Relaxed surfaces of Na11Zr24N36 (Pmmm)

Miller indices refer to the conventional cell with roughly a = 9.8 Å, b = 9.9 Å, c = 9.1 Å. A slab's termination, or an adsorbate's site, needn't be the most stable one. Unless it was free, the lattice is the bulk crystal's, which may come from another functional.

A (001) slab (72 N, 22 Na and 48 Zr atoms), relaxed in r2SCAN with the first 71 atoms held:
142
Lattice="9.775 0 0 0 10.0553 0 0 0 30.7303" pbc="T T F"
N 0 0 11.979
N 3.249 0 11.99
N 6.526 0 11.99
Zr 1.612 1.615 11.951
Zr 4.888 1.638 11.998
Zr 8.164 1.615 11.951
N 0 3.067 11.986
N 3.261 3.068 11.998
N 6.514 3.068 11.998
Na 1.629 5.028 12
Na 4.888 5.028 12.004
Na 8.146 5.028 12
N 0 6.989 11.986
N 3.261 6.987 11.998
N 6.514 6.987 11.998
Zr 1.612 8.44 11.951
Zr 4.888 8.417 11.998
Zr 8.164 8.44 11.951
Na 0 0 14.245
Na 3.233 0 14.245
Na 6.542 0 14.245
N 4.888 1.947 14.245
N 1.623 1.955 14.245
N 8.152 1.955 14.245
Zr 0 3.372 14.245
Zr 3.247 3.382 14.245
Zr 6.528 3.382 14.245
N 1.633 5.028 14.245
N 4.888 5.028 14.245
N 8.143 5.028 14.245
Zr 0 6.683 14.245
Zr 3.247 6.673 14.245
Zr 6.528 6.673 14.245
N 1.623 8.1 14.245
N 4.888 8.108 14.245
N 8.152 8.1 14.245
N 0 0 16.511
N 3.249 0 16.5
N 6.526 0 16.5
Zr 1.612 1.615 16.539
Zr 4.888 1.638 16.492
Zr 8.164 1.615 16.539
N 0 3.067 16.503
N 3.261 3.068 16.492
N 6.514 3.068 16.492
Na 1.629 5.028 16.49
Na 4.888 5.028 16.485
Na 8.146 5.028 16.49
N 0 6.989 16.503
N 3.261 6.987 16.492
N 6.514 6.987 16.492
Zr 1.612 8.44 16.539
Zr 4.888 8.417 16.492
Zr 8.164 8.44 16.539
Na 3.228 0 18.738
Na 6.547 0 18.738
N 1.65 1.995 18.738
N 4.888 1.952 18.738
N 8.125 1.995 18.738
Zr 0 3.394 18.738
Zr 3.262 3.399 18.738
Zr 6.513 3.399 18.738
N 1.633 5.028 18.738
N 4.888 5.028 18.738
N 8.142 5.028 18.738
Zr 0 6.661 18.738
Zr 3.262 6.656 18.738
Zr 6.513 6.656 18.738
N 1.65 8.06 18.738
N 4.888 8.103 18.738
N 8.125 8.06 18.738
Na 1.631 5.028 7.204
Na 4.888 5.028 7.194
Na 8.144 5.028 7.204
N 0 0 7.452
N 3.255 0 7.467
N 6.52 0 7.467
N 0 2.993 7.604
N 3.254 2.993 7.587
N 6.521 2.993 7.587
N 0 7.063 7.604
N 3.254 7.062 7.587
N 6.521 7.062 7.587
Zr 1.606 1.612 7.7
Zr 4.888 1.638 7.652
Zr 8.169 1.612 7.7
Zr 1.606 8.443 7.7
Zr 4.888 8.417 7.652
Zr 8.169 8.443 7.7
N 4.888 1.913 9.733
Zr 0 3.424 9.724
Zr 3.26 3.427 9.711
Zr 6.515 3.427 9.711
N 1.632 5.028 9.699
N 4.888 5.028 9.696
N 8.143 5.028 9.699
Zr 0 6.631 9.724
Zr 3.26 6.628 9.711
Zr 6.515 6.628 9.711
N 4.888 8.142 9.733
Na 3.239 0 9.766
Na 6.536 0 9.766
N 1.648 1.959 9.752
N 8.127 1.959 9.752
N 1.648 8.096 9.752
N 8.127 8.096 9.752
N 0 0 21.032
N 3.251 0 21.021
N 6.524 0 21.021
Zr 1.612 1.589 20.977
Zr 4.888 1.605 21.015
Zr 8.163 1.589 20.977
N 0 3.106 20.987
N 3.262 3.11 20.998
N 6.513 3.11 20.998
Na 1.631 5.028 20.969
Na 4.888 5.028 20.975
Na 8.144 5.028 20.969
N 0 6.949 20.987
N 3.262 6.945 20.998
N 6.513 6.945 20.998
Zr 4.888 8.45 21.015
Zr 1.612 8.467 20.977
Zr 8.163 8.467 20.977
N 1.625 2.02 23.134
N 4.888 2.018 23.14
N 8.15 2.02 23.134
Zr 0 3.38 23.071
Zr 3.253 3.382 23.073
Zr 6.522 3.382 23.073
Zr 0 6.675 23.071
Zr 3.253 6.674 23.073
Zr 6.522 6.674 23.073
N 1.625 8.035 23.134
N 4.888 8.037 23.14
N 8.15 8.035 23.134
N 1.629 5.028 23.28
N 4.888 5.028 23.287
N 8.146 5.028 23.28
Na 0 0 23.518
Na 3.246 0 23.515
Na 6.529 0 23.515

A (001) slab (72 N, 22 Na and 48 Zr atoms), relaxed in r2SCAN with the first 71 atoms held:
142
Lattice="9.775 0 0 0 10.0553 0 0 0 30.7721" pbc="T T F"
Na 0 0 11.993
Na 3.233 0 11.993
Na 6.542 0 11.993
N 4.888 1.947 11.993
N 1.623 1.955 11.993
N 8.152 1.955 11.993
Zr 0 3.372 11.993
Zr 3.247 3.382 11.993
Zr 6.528 3.382 11.993
N 1.633 5.028 11.993
N 4.888 5.028 11.993
N 8.143 5.028 11.993
Zr 0 6.683 11.993
Zr 3.247 6.673 11.993
Zr 6.528 6.673 11.993
N 1.623 8.1 11.993
N 4.888 8.108 11.993
N 8.152 8.1 11.993
N 3.249 0 14.248
N 6.526 0 14.248
Zr 4.888 1.638 14.24
N 3.261 3.068 14.24
N 6.514 3.068 14.24
Na 1.629 5.028 14.238
Na 4.888 5.028 14.233
Na 8.146 5.028 14.238
N 3.261 6.987 14.24
N 6.514 6.987 14.24
Zr 4.888 8.417 14.24
N 0 0 14.259
Zr 1.612 1.615 14.287
Zr 8.164 1.615 14.287
N 0 3.067 14.251
N 0 6.989 14.251
Zr 1.612 8.44 14.287
Zr 8.164 8.44 14.287
Na 3.228 0 16.485
Na 6.547 0 16.485
N 1.65 1.995 16.485
N 4.888 1.952 16.485
N 8.125 1.995 16.485
Zr 0 3.394 16.485
Zr 3.262 3.399 16.485
Zr 6.513 3.399 16.485
N 1.633 5.028 16.485
N 4.888 5.028 16.485
N 8.142 5.028 16.485
Zr 0 6.661 16.485
Zr 3.262 6.656 16.485
Zr 6.513 6.656 16.485
N 1.65 8.06 16.485
N 4.888 8.103 16.485
N 8.125 8.06 16.485
N 0 0 18.712
N 3.249 0 18.723
N 6.526 0 18.723
Zr 1.612 1.615 18.684
Zr 4.888 1.638 18.731
Zr 8.164 1.615 18.684
N 0 3.067 18.72
N 3.261 3.068 18.731
N 6.514 3.068 18.731
Na 1.629 5.028 18.733
Na 4.888 5.028 18.738
Na 8.146 5.028 18.733
N 0 6.989 18.72
N 3.261 6.987 18.731
N 6.514 6.987 18.731
Zr 1.612 8.44 18.684
Zr 4.888 8.417 18.731
Zr 8.164 8.44 18.684
Na 3.062 0 7.134
Na 6.713 0 7.134
N 1.631 5.028 7.431
N 4.888 5.028 7.444
N 8.144 5.028 7.431
N 4.888 2.04 7.576
N 1.654 2.075 7.595
N 8.122 2.075 7.595
Zr 0 3.379 7.624
Zr 3.262 3.4 7.648
Zr 6.514 3.4 7.648
Zr 0 6.677 7.624
Zr 3.262 6.656 7.648
Zr 6.514 6.656 7.648
N 1.654 7.981 7.595
N 4.888 8.016 7.576
N 8.122 7.981 7.595
N 0 0 9.723
N 3.252 0 9.674
N 6.523 0 9.674
Zr 1.617 1.597 9.676
Zr 4.888 1.602 9.69
Zr 8.158 1.597 9.676
N 0 3.111 9.716
N 3.264 3.112 9.732
N 6.511 3.112 9.732
N 0 6.945 9.716
N 3.264 6.943 9.732
N 6.511 6.943 9.732
Zr 1.617 8.458 9.676
Zr 4.888 8.454 9.69
Zr 8.158 8.458 9.676
Na 1.619 5.028 9.754
Na 4.888 5.028 9.767
Na 8.156 5.028 9.754
Na 0 0 20.958
Na 3.247 0 20.959
Na 6.528 0 20.959
N 1.626 1.917 20.998
N 4.888 1.912 20.996
N 8.149 1.917 20.998
Zr 0 3.415 21.016
Zr 3.254 3.419 21.01
Zr 6.521 3.419 21.01
N 1.63 5.028 21.025
N 4.888 5.028 21.029
N 8.145 5.028 21.025
Zr 0 6.64 21.016
Zr 3.254 6.637 21.01
Zr 6.521 6.637 21.01
N 1.626 8.138 20.998
N 4.888 8.143 20.996
N 8.149 8.138 20.998
Zr 1.629 1.639 23.076
Zr 4.888 1.639 23.077
Zr 8.146 1.639 23.076
N 0 3.008 23.139
N 3.259 3.005 23.139
N 6.516 3.005 23.139
N 0 7.047 23.139
N 3.259 7.05 23.139
N 6.516 7.05 23.139
Zr 1.629 8.417 23.076
Zr 4.888 8.417 23.077
Zr 8.146 8.417 23.076
N 0 0 23.284
N 3.258 0 23.283
N 6.517 0 23.283
Na 1.63 5.028 23.521
Na 4.888 5.028 23.518
Na 8.145 5.028 23.521
